Relaxed structures: Fm-3m LaTe(100) on I-4 Ni3P(110)

4 cells of LaTe(100) on 3 of Ni3P(110), with [01-1] along [1-13]; the film is strained by +0.1% and −3.3% in the plane and +0.6% along its normal. The learned potential PET-MAD placed the film on the substrate, for up to three pairs of terminations. DFT then relaxed up to 6 Å on each side of the interface, with the rest of the substrate held and the rest of the film rigid, and the same atoms of each slab alone.

The interface (16 La, 72 Ni, 24 P and 16 Te atoms), relaxed in r2SCAN+rVV10:
128
Lattice="6.4754 6.2539 0 -6.4754 6.2539 0 0 0 38.4" pbc="T T F"
Ni -5.281 5.364 7.347
Ni -0.964 5.364 7.347
Ni 3.353 5.364 7.347
Ni 0.021 2.955 7.391
Ni -2.138 9.209 7.391
Ni 2.179 9.209 7.391
P -3.13 4.735 7.518
P 1.187 4.735 7.518
P -0.972 10.989 7.518
Ni -3.214 6.916 7.627
Ni 1.103 6.916 7.627
Ni 5.42 6.916 7.627
P 1.118 1.2 7.941
P -1.04 7.455 7.941
P 3.276 7.455 7.941
Ni -2.061 3.033 8.421
Ni 2.256 3.033 8.421
Ni 0.097 9.287 8.421
Ni -2.15 5.585 9.415
Ni 2.167 5.586 9.415
Ni 0.008 11.839 9.415
Ni -4.333 4.324 9.474
Ni -0.016 4.324 9.474
Ni 4.301 4.324 9.474
Ni -0.011 1.933 9.778
Ni -2.169 8.187 9.778
Ni 2.148 8.187 9.778
Ni -4.331 6.961 9.906
Ni -0.014 6.961 9.906
Ni 4.303 6.961 9.906
Ni -2.116 3.341 10.807
Ni 2.201 3.341 10.807
Ni 0.042 9.594 10.807
P -3.323 5.221 11.138
P 0.994 5.221 11.138
P 5.311 5.221 11.138
P 1.157 1.642 11.669
Ni -5.475 5.622 11.716
Ni -1.158 5.622 11.716
Ni 3.159 5.622 11.716
P -1.001 7.896 11.669
P 3.316 7.896 11.669
Ni -0.021 3.453 12.035
Ni -2.18 9.707 12.035
Ni 2.137 9.707 12.035
Ni -0.979 1.045 12.093
Ni -3.137 7.299 12.093
Ni 1.18 7.299 12.093
Ni -2.159 2.831 13.43
Ni 2.132 2.841 13.401
Ni -3.14 5.223 13.415
Ni 1.153 5.236 13.427
Ni -0.013 9.097 13.399
Ni -1.003 11.488 13.414
P -1.01 4.642 13.843
P 3.301 4.646 13.822
Ni -5.495 6.924 13.786
Ni -1.15 6.922 13.761
Ni 3.168 6.928 13.764
P 1.152 10.889 13.808
P -3.32 7.337 14.313
P 1.022 7.343 14.318
P 5.325 7.319 14.391
Ni 0.042 2.942 14.698
Ni -2.122 9.2 14.665
Ni 2.221 9.212 14.71
Ni -4.334 5.564 15.563
Ni -0.051 5.599 15.608
Ni 4.285 5.597 15.586
Ni -2.184 4.331 15.744
Ni 2.1 4.336 15.686
Ni -0.057 10.615 15.675
Ni -0.065 8.218 15.924
Ni -4.39 8.18 15.984
Ni -2.207 6.923 16.058
Ni 2.152 6.925 16.078
Ni 4.303 8.222 16.074
Ni 0.033 0.716 16.187
Ni -2.133 9.546 17.048
Ni -0.009 3.288 17.082
Ni 2.337 9.576 17.132
P 3.216 5.139 17.515
P 1.05 11.411 17.456
P -1.12 5.066 17.588
P 1.15 7.84 17.826
Ni -3.256 5.607 17.93
Ni 1.04 5.636 17.919
Ni 5.349 5.636 17.946
P -3.221 7.794 17.869
P -1.016 1.585 17.975
Ni -0.037 9.607 18.045
Ni 2.103 3.341 18.057
Ni -0.969 7.21 18.07
Ni 3.282 7.222 18.224
Ni -5.385 7.134 18.49
Ni -2.117 3.354 18.619
La 1.515 9.962 20.177
La 1.383 3.723 20.414
La -1.825 6.82 20.52
La 4.637 6.787 20.703
Te -1.823 3.685 21.213
Te -5.097 6.814 21.2
Te -1.84 9.91 21.267
Te 1.385 6.848 21.352
Te 1.348 3.623 24.305
Te -1.893 6.747 24.296
Te 4.591 6.752 24.305
Te 1.355 9.883 24.333
La -5.128 6.75 24.448
La -1.893 3.624 24.455
La 1.345 6.751 24.485
La -1.884 9.873 24.451
Te -1.884 3.625 27.582
Te -5.122 6.752 27.582
Te 1.354 6.752 27.582
Te -1.884 9.879 27.582
La 1.353 3.625 27.769
La -1.884 6.752 27.769
La 4.591 6.752 27.769
La 1.353 9.879 27.769
La -1.887 3.633 30.672
La -5.124 6.759 30.672
La 1.351 6.759 30.672
La -1.887 9.886 30.672
Te 1.352 3.632 31.125
Te -1.885 6.759 31.125
Te 4.59 6.759 31.125
Te 1.353 9.886 31.125

The strained slab of Fm-3m LaTe(100) alone (16 La and 16 Te atoms), relaxed in r2SCAN+rVV10:
32
Lattice="6.4754 6.2539 0 -6.4754 6.2539 0 0 0 24" pbc="T T F"
Te -1.91 3.572 6.899
Te -5.144 6.699 6.898
Te 1.331 6.699 6.9
Te -1.91 9.826 6.898
La 1.327 3.572 7.422
La -1.906 6.699 7.423
La 4.57 6.699 7.423
La 1.326 9.826 7.423
La -1.903 3.569 10.256
La -5.147 6.694 10.256
La 1.328 6.695 10.257
La -1.903 9.823 10.256
Te 1.334 3.567 10.525
Te -1.909 6.696 10.525
Te 4.566 6.696 10.525
Te 1.334 9.822 10.525
Te -1.911 3.565 13.539
Te -5.149 6.692 13.539
Te 1.326 6.692 13.539
Te -1.911 9.819 13.539
La 1.326 3.565 13.726
La -1.912 6.692 13.726
La 4.564 6.692 13.726
La 1.326 9.819 13.726
La -1.914 3.572 16.629
La -5.152 6.699 16.629
La 1.324 6.699 16.629
La -1.914 9.826 16.629
Te 1.325 3.571 17.082
Te -1.913 6.699 17.082
Te 4.563 6.699 17.082
Te 1.325 9.825 17.082
